Relaxed surfaces of FeTiSbO6 (P42nm)

Miller indices refer to the conventional cell with roughly a = 4.7 Å, c = 9.0 Å. A slab's termination, or an adsorbate's site, needn't be the most stable one. Unless it was free, the lattice is the bulk crystal's, which may come from another functional.

A (110) slab with H2O added as an adsorbate (12 Fe, 2 H, 73 O, 12 Sb and 12 Ti atoms), relaxed in r2SCAN with the first 66 atoms held:
111
Lattice="9.1055 0 0 0 13.1027 0 0 0 23.8508" pbc="T T F"
O 2.994 3.272 6.147
O 6.108 3.274 6.121
O 2.993 9.824 6.147
O 6.108 9.825 6.121
O 9.068 3.277 6.172
O 9.068 9.828 6.172
O 4.544 1.214 7.223
O 7.56 1.23 7.214
Fe 4.545 3.276 7.198
Ti 7.51 3.276 7.169
O 4.543 5.339 7.223
O 7.559 5.322 7.213
O 4.544 7.765 7.223
O 7.56 7.781 7.214
Fe 4.545 9.828 7.198
Ti 7.51 9.828 7.169
O 4.543 11.891 7.223
O 7.559 11.873 7.213
O 1.559 1.218 7.276
O 1.562 5.333 7.276
O 1.559 7.77 7.276
O 1.562 11.884 7.276
Sb 1.507 3.276 7.36
Sb 1.507 9.827 7.36
Fe 0.003 0.001 7.499
Ti 2.985 0 7.549
Sb 6.065 0.001 7.468
Fe 0.003 6.552 7.499
Ti 2.985 6.551 7.549
Sb 6.065 6.552 7.468
O 0.054 3.276 8.706
O 2.983 3.276 8.736
O 6.108 3.276 8.702
O 0.054 9.827 8.706
O 2.983 9.827 8.736
O 6.108 9.827 8.702
O 3.033 0 9.368
O 6.112 0 9.392
O 9.1 0.001 9.403
O 3.033 6.551 9.368
O 6.112 6.551 9.392
O 9.1 6.552 9.403
Sb 1.512 0 10.674
Fe 4.604 0.001 10.674
Ti 7.579 0 10.675
O 1.587 1.934 10.676
O 7.587 1.931 10.677
O 4.55 1.981 10.675
Fe 0.031 3.276 10.675
Ti 3.055 3.276 10.675
Sb 6.099 3.276 10.675
O 1.585 4.617 10.675
O 4.55 4.573 10.675
O 7.588 4.621 10.676
Sb 1.512 6.551 10.674
Fe 4.604 6.552 10.674
Ti 7.579 6.552 10.675
O 1.587 8.485 10.676
O 4.55 8.532 10.675
O 7.587 8.482 10.677
Fe 0.031 9.827 10.675
Ti 3.055 9.828 10.675
Sb 6.099 9.828 10.675
O 4.55 11.124 10.675
O 1.585 11.169 10.675
O 7.588 11.173 10.676
O 6.123 6.532 11.938
O 9.084 6.529 11.925
O 3.021 6.542 11.994
O 3.03 13.1 11.988
O 6.111 13.095 11.965
O 9.103 13.097 11.953
O 0.051 3.276 12.65
O 2.981 3.266 12.623
O 0.029 9.887 12.643
O 2.988 9.883 12.626
O 6.114 9.859 12.648
O 6.104 3.269 12.651
Ti 2.986 0.018 13.805
Fe 9.094 6.54 13.814
Sb 6.061 6.546 13.855
Ti 2.967 6.583 13.893
O 1.478 7.797 13.907
Fe 0.003 13.093 13.855
Sb 6.063 13.091 13.888
Sb 1.504 3.283 13.992
O 4.582 7.801 13.955
Sb 1.497 9.831 13.966
O 1.551 1.213 14.082
O 4.544 1.205 14.131
O 7.559 1.22 14.139
Fe 4.541 3.292 14.149
O 1.549 5.342 14.102
O 4.547 5.347 14.122
O 7.549 5.315 14.131
O 7.554 7.779 14.12
Fe 4.565 9.823 14.099
O 1.583 11.872 14.125
Ti 7.505 3.272 14.182
Ti 7.515 9.818 14.183
O 4.535 11.88 14.151
O 7.557 11.866 14.167
O 2.99 3.273 15.208
O 6.102 3.264 15.23
O 9.064 3.273 15.183
O 2.982 9.663 15.21
O 6.095 9.807 15.22
O 9.075 9.808 15.183
H 3.031 8.153 15.903
O 3.089 7.147 15.979
H 2.414 6.853 16.599

A (110) slab with H2O added as an adsorbate (12 Fe, 2 H, 73 O, 12 Sb and 12 Ti atoms), relaxed in r2SCAN with the first 66 atoms held:
111
Lattice="9.1055 0 0 0 13.1027 0 0 0 23.8508" pbc="T T F"
O 2.994 3.272 6.147
O 6.108 3.274 6.121
O 2.993 9.824 6.147
O 6.108 9.825 6.121
O 9.068 3.277 6.172
O 9.068 9.828 6.172
O 4.544 1.214 7.223
O 7.56 1.23 7.214
Fe 4.545 3.276 7.198
Ti 7.51 3.276 7.169
O 4.543 5.339 7.223
O 7.559 5.322 7.213
O 4.544 7.765 7.223
O 7.56 7.781 7.214
Fe 4.545 9.828 7.198
Ti 7.51 9.828 7.169
O 4.543 11.891 7.223
O 7.559 11.873 7.213
O 1.559 1.218 7.276
O 1.562 5.333 7.276
O 1.559 7.77 7.276
O 1.562 11.884 7.276
Sb 1.507 3.276 7.36
Sb 1.507 9.827 7.36
Fe 0.003 0.001 7.499
Ti 2.985 0 7.549
Sb 6.065 0.001 7.468
Fe 0.003 6.552 7.499
Ti 2.985 6.551 7.549
Sb 6.065 6.552 7.468
O 0.054 3.276 8.706
O 2.983 3.276 8.736
O 6.108 3.276 8.702
O 0.054 9.827 8.706
O 2.983 9.827 8.736
O 6.108 9.827 8.702
O 3.033 0 9.368
O 6.112 0 9.392
O 9.1 0.001 9.403
O 3.033 6.551 9.368
O 6.112 6.551 9.392
O 9.1 6.552 9.403
Sb 1.512 0 10.674
Fe 4.604 0.001 10.674
Ti 7.579 0 10.675
O 1.587 1.934 10.676
O 7.587 1.931 10.677
O 4.55 1.981 10.675
Fe 0.031 3.276 10.675
Ti 3.055 3.276 10.675
Sb 6.099 3.276 10.675
O 1.585 4.617 10.675
O 4.55 4.573 10.675
O 7.588 4.621 10.676
Sb 1.512 6.551 10.674
Fe 4.604 6.552 10.674
Ti 7.579 6.552 10.675
O 1.587 8.485 10.676
O 4.55 8.532 10.675
O 7.587 8.482 10.677
Fe 0.031 9.827 10.675
Ti 3.055 9.828 10.675
Sb 6.099 9.828 10.675
O 4.55 11.124 10.675
O 1.585 11.169 10.675
O 7.588 11.173 10.676
O 9.101 0.001 11.949
O 6.097 6.538 11.938
O 3.049 6.526 11.954
O 9.103 6.549 11.96
O 3.03 13.096 11.99
O 6.113 13.097 11.964
O 0.055 3.266 12.649
O 2.984 3.277 12.62
O 0.051 9.881 12.65
O 3.002 9.877 12.618
O 6.099 9.861 12.649
O 6.106 3.268 12.651
Fe 0.003 0.015 13.85
Ti 2.984 0.001 13.807
Ti 2.989 6.543 13.766
Sb 6.056 6.55 13.857
Sb 6.068 13.099 13.887
Sb 1.508 3.284 13.992
Fe 0.002 6.569 13.955
O 1.63 7.8 13.952
O 7.515 7.816 14.003
Sb 1.515 9.837 13.97
O 1.565 1.219 14.082
O 4.54 1.209 14.124
O 7.558 1.23 14.146
O 1.574 5.339 14.096
O 4.546 5.335 14.12
O 7.54 5.326 14.126
O 4.539 7.768 14.115
Ti 7.487 9.824 14.149
O 1.549 11.885 14.111
Fe 4.544 3.276 14.15
Ti 7.506 3.29 14.181
Fe 4.532 9.825 14.158
O 4.547 11.89 14.155
O 7.567 11.868 14.159
O 2.993 3.271 15.209
O 6.105 3.268 15.232
O 9.067 3.29 15.181
O 9.079 9.694 15.187
O 2.981 9.816 15.215
O 6.115 9.813 15.226
O 9.048 7.091 16.035
H 9.089 8.082 15.995
H 0.645 6.792 16.621

A (110) slab (12 Fe, 72 O, 12 Sb and 12 Ti atoms), relaxed in HSE06+D4 with the first 66 atoms held:
108
Lattice="9.1055 0 0 0 13.1027 0 0 0 23.8508" pbc="T T F"
O 2.994 3.272 6.147
O 6.108 3.274 6.121
O 2.993 9.824 6.147
O 6.108 9.825 6.121
O 9.068 3.277 6.172
O 9.068 9.828 6.172
O 4.544 1.214 7.223
O 7.56 1.23 7.214
Fe 4.545 3.276 7.198
Ti 7.51 3.276 7.169
O 4.543 5.339 7.223
O 7.559 5.322 7.213
O 4.544 7.765 7.223
O 7.56 7.781 7.214
Fe 4.545 9.828 7.198
Ti 7.51 9.828 7.169
O 4.543 11.891 7.223
O 7.559 11.873 7.213
O 1.559 1.218 7.276
O 1.562 5.333 7.276
O 1.559 7.77 7.276
O 1.562 11.884 7.276
Sb 1.507 3.276 7.36
Sb 1.507 9.827 7.36
Fe 0.003 0.001 7.499
Ti 2.985 0 7.549
Sb 6.065 0.001 7.468
Fe 0.003 6.552 7.499
Ti 2.985 6.551 7.549
Sb 6.065 6.552 7.468
O 0.054 3.276 8.706
O 2.983 3.276 8.736
O 6.108 3.276 8.702
O 0.054 9.827 8.706
O 2.983 9.827 8.736
O 6.108 9.827 8.702
O 3.033 0 9.368
O 6.112 0 9.392
O 9.1 0.001 9.403
O 3.033 6.551 9.368
O 6.112 6.551 9.392
O 9.1 6.552 9.403
Sb 1.512 0 10.674
Fe 4.604 0.001 10.674
Ti 7.579 0 10.675
O 1.587 1.934 10.676
O 7.587 1.931 10.677
O 4.55 1.981 10.675
Fe 0.031 3.276 10.675
Ti 3.055 3.276 10.675
Sb 6.099 3.276 10.675
O 1.585 4.617 10.675
O 4.55 4.573 10.675
O 7.588 4.621 10.676
Sb 1.512 6.551 10.674
Fe 4.604 6.552 10.674
Ti 7.579 6.552 10.675
O 1.587 8.485 10.676
O 4.55 8.532 10.675
O 7.587 8.482 10.677
Fe 0.031 9.827 10.675
Ti 3.055 9.828 10.675
Sb 6.099 9.828 10.675
O 4.55 11.124 10.675
O 1.585 11.169 10.675
O 7.588 11.173 10.676
O 6.118 0.001 11.933
O 9.096 0.001 11.924
O 6.118 6.552 11.933
O 9.096 6.552 11.924
O 3.03 0 11.968
O 3.03 6.551 11.968
O 0.059 3.276 12.634
O 2.981 3.277 12.587
O 6.11 3.276 12.631
O 0.059 9.827 12.634
O 2.981 9.828 12.587
O 6.11 9.828 12.631
Fe 0.002 0.002 13.822
Ti 2.983 0.001 13.772
Sb 6.067 0.001 13.844
Fe 0.002 6.553 13.822
Ti 2.983 6.552 13.772
Sb 6.067 6.552 13.844
O 1.567 1.213 14.03
Sb 1.508 3.277 13.961
O 1.567 5.34 14.03
O 1.567 7.765 14.03
Sb 1.508 9.828 13.961
O 1.567 11.891 14.03
O 4.549 1.203 14.082
O 7.553 1.225 14.098
Fe 4.547 3.277 14.103
O 7.552 5.328 14.098
O 4.55 5.351 14.083
O 4.549 7.754 14.082
O 7.553 7.777 14.098
Fe 4.547 9.828 14.103
O 4.55 11.902 14.083
O 7.552 11.879 14.098
Ti 7.512 3.277 14.153
Ti 7.512 9.828 14.153
O 9.071 3.277 15.138
O 9.071 9.828 15.138
O 2.992 3.275 15.154
O 6.123 3.275 15.182
O 2.992 9.827 15.154
O 6.123 9.826 15.182

A (110) slab with CO added as an adsorbate (1 C, 12 Fe, 73 O, 12 Sb and 12 Ti atoms), relaxed in HSE06+D4 with the first 66 atoms held:
110
Lattice="9.1055 0 0 0 13.1027 0 0 0 23.8508" pbc="T T F"
O 2.994 3.272 6.147
O 6.108 3.274 6.121
O 2.993 9.824 6.147
O 6.108 9.825 6.121
O 9.068 3.277 6.172
O 9.068 9.828 6.172
O 4.544 1.214 7.223
O 7.56 1.23 7.214
Fe 4.545 3.276 7.198
Ti 7.51 3.276 7.169
O 4.543 5.339 7.223
O 7.559 5.322 7.213
O 4.544 7.765 7.223
O 7.56 7.781 7.214
Fe 4.545 9.828 7.198
Ti 7.51 9.828 7.169
O 4.543 11.891 7.223
O 7.559 11.873 7.213
O 1.559 1.218 7.276
O 1.562 5.333 7.276
O 1.559 7.77 7.276
O 1.562 11.884 7.276
Sb 1.507 3.276 7.36
Sb 1.507 9.827 7.36
Fe 0.003 0.001 7.499
Ti 2.985 0 7.549
Sb 6.065 0.001 7.468
Fe 0.003 6.552 7.499
Ti 2.985 6.551 7.549
Sb 6.065 6.552 7.468
O 0.054 3.276 8.706
O 2.983 3.276 8.736
O 6.108 3.276 8.702
O 0.054 9.827 8.706
O 2.983 9.827 8.736
O 6.108 9.827 8.702
O 3.033 0 9.368
O 6.112 0 9.392
O 9.1 0.001 9.403
O 3.033 6.551 9.368
O 6.112 6.551 9.392
O 9.1 6.552 9.403
Sb 1.512 0 10.674
Fe 4.604 0.001 10.674
Ti 7.579 0 10.675
O 1.587 1.934 10.676
O 7.587 1.931 10.677
O 4.55 1.981 10.675
Fe 0.031 3.276 10.675
Ti 3.055 3.276 10.675
Sb 6.099 3.276 10.675
O 1.585 4.617 10.675
O 4.55 4.573 10.675
O 7.588 4.621 10.676
Sb 1.512 6.551 10.674
Fe 4.604 6.552 10.674
Ti 7.579 6.552 10.675
O 1.587 8.485 10.676
O 4.55 8.532 10.675
O 7.587 8.482 10.677
Fe 0.031 9.827 10.675
Ti 3.055 9.828 10.675
Sb 6.099 9.828 10.675
O 4.55 11.124 10.675
O 1.585 11.169 10.675
O 7.588 11.173 10.676
O 3.03 0.028 11.946
O 6.105 0.049 11.945
O 9.087 0.033 11.884
O 3.03 6.524 11.946
O 6.105 6.505 11.944
O 9.086 6.52 11.884
O 6.15 3.276 12.65
O 0.059 9.827 12.628
O 2.981 9.829 12.581
O 6.089 9.829 12.628
O 3.082 3.276 12.731
O 9.094 3.275 12.701
Ti 2.947 6.58 13.771
Ti 2.947 13.078 13.771
Sb 6.048 0.031 13.873
Fe 9.082 0.017 13.852
Sb 1.499 3.278 13.854
Fe 4.697 3.278 13.871
Sb 6.048 6.525 13.872
Fe 9.08 6.539 13.855
O 1.662 1.328 14.037
O 1.661 5.227 14.039
O 1.632 7.777 14.035
Sb 1.497 9.829 13.962
O 1.633 11.881 14.036
O 4.534 1.294 14.101
O 7.492 1.311 14.148
O 7.491 5.243 14.14
O 4.534 5.261 14.1
O 4.504 7.7 14.077
O 7.476 7.772 14.126
Fe 4.523 9.831 14.094
O 7.477 11.888 14.125
O 4.506 11.958 14.081
Ti 7.44 3.278 14.211
Ti 7.476 9.831 14.162
O 9.052 9.829 15.128
O 6.054 3.279 15.201
O 2.99 9.828 15.153
O 6.073 9.828 15.182
O 0.026 3.28 15.317
O 2.161 3.265 15.781
C 0.966 3.265 16.353
O 0.683 3.258 17.499

A (110) slab with H2O added as an adsorbate (12 Fe, 2 H, 73 O, 12 Sb and 12 Ti atoms), relaxed in HSE06+D4 with the first 66 atoms held:
111
Lattice="9.1055 0 0 0 13.1027 0 0 0 23.8508" pbc="T T F"
O 2.994 3.272 6.147
O 6.108 3.274 6.121
O 2.993 9.824 6.147
O 6.108 9.825 6.121
O 9.068 3.277 6.172
O 9.068 9.828 6.172
O 4.544 1.214 7.223
O 7.56 1.23 7.214
Fe 4.545 3.276 7.198
Ti 7.51 3.276 7.169
O 4.543 5.339 7.223
O 7.559 5.322 7.213
O 4.544 7.765 7.223
O 7.56 7.781 7.214
Fe 4.545 9.828 7.198
Ti 7.51 9.828 7.169
O 4.543 11.891 7.223
O 7.559 11.873 7.213
O 1.559 1.218 7.276
O 1.562 5.333 7.276
O 1.559 7.77 7.276
O 1.562 11.884 7.276
Sb 1.507 3.276 7.36
Sb 1.507 9.827 7.36
Fe 0.003 0.001 7.499
Ti 2.985 0 7.549
Sb 6.065 0.001 7.468
Fe 0.003 6.552 7.499
Ti 2.985 6.551 7.549
Sb 6.065 6.552 7.468
O 0.054 3.276 8.706
O 2.983 3.276 8.736
O 6.108 3.276 8.702
O 0.054 9.827 8.706
O 2.983 9.827 8.736
O 6.108 9.827 8.702
O 3.033 0 9.368
O 6.112 0 9.392
O 9.1 0.001 9.403
O 3.033 6.551 9.368
O 6.112 6.551 9.392
O 9.1 6.552 9.403
Sb 1.512 0 10.674
Fe 4.604 0.001 10.674
Ti 7.579 0 10.675
O 1.587 1.934 10.676
O 7.587 1.931 10.677
O 4.55 1.981 10.675
Fe 0.031 3.276 10.675
Ti 3.055 3.276 10.675
Sb 6.099 3.276 10.675
O 1.585 4.617 10.675
O 4.55 4.573 10.675
O 7.588 4.621 10.676
Sb 1.512 6.551 10.674
Fe 4.604 6.552 10.674
Ti 7.579 6.552 10.675
O 1.587 8.485 10.676
O 4.55 8.532 10.675
O 7.587 8.482 10.677
Fe 0.031 9.827 10.675
Ti 3.055 9.828 10.675
Sb 6.099 9.828 10.675
O 4.55 11.124 10.675
O 1.585 11.169 10.675
O 7.588 11.173 10.676
O 6.13 6.531 11.914
O 9.079 6.53 11.904
O 6.116 13.094 11.941
O 9.099 13.096 11.931
O 3.018 6.544 11.98
O 3.027 13.1 11.975
O 0.058 3.275 12.639
O 2.979 3.266 12.596
O 6.108 3.269 12.634
O 0.034 9.885 12.633
O 2.986 9.881 12.602
O 6.119 9.858 12.631
Ti 2.986 0.016 13.778
Sb 6.061 6.547 13.818
Fe 9.092 6.541 13.788
Fe 0.004 13.089 13.828
Ti 2.964 6.582 13.863
O 1.485 7.79 13.871
O 4.587 7.791 13.912
Sb 1.497 9.825 13.936
Sb 6.066 13.089 13.851
O 1.558 1.204 14.039
Sb 1.505 3.283 13.962
Fe 4.568 9.819 14.044
O 4.548 1.191 14.09
O 7.553 1.213 14.101
Fe 4.543 3.293 14.099
O 1.555 5.348 14.058
O 7.543 5.32 14.094
O 4.552 5.358 14.082
O 7.548 7.774 14.085
O 1.591 11.872 14.081
O 4.543 11.887 14.108
O 7.552 11.87 14.128
Ti 7.508 3.272 14.154
Ti 7.517 9.815 14.156
O 9.067 3.272 15.142
O 9.077 9.806 15.143
O 2.988 3.272 15.158
O 6.118 3.264 15.182
O 2.981 9.656 15.163
O 6.11 9.808 15.171
H 3.033 8.17 15.846
O 3.095 7.163 15.925
H 2.44 6.861 16.557
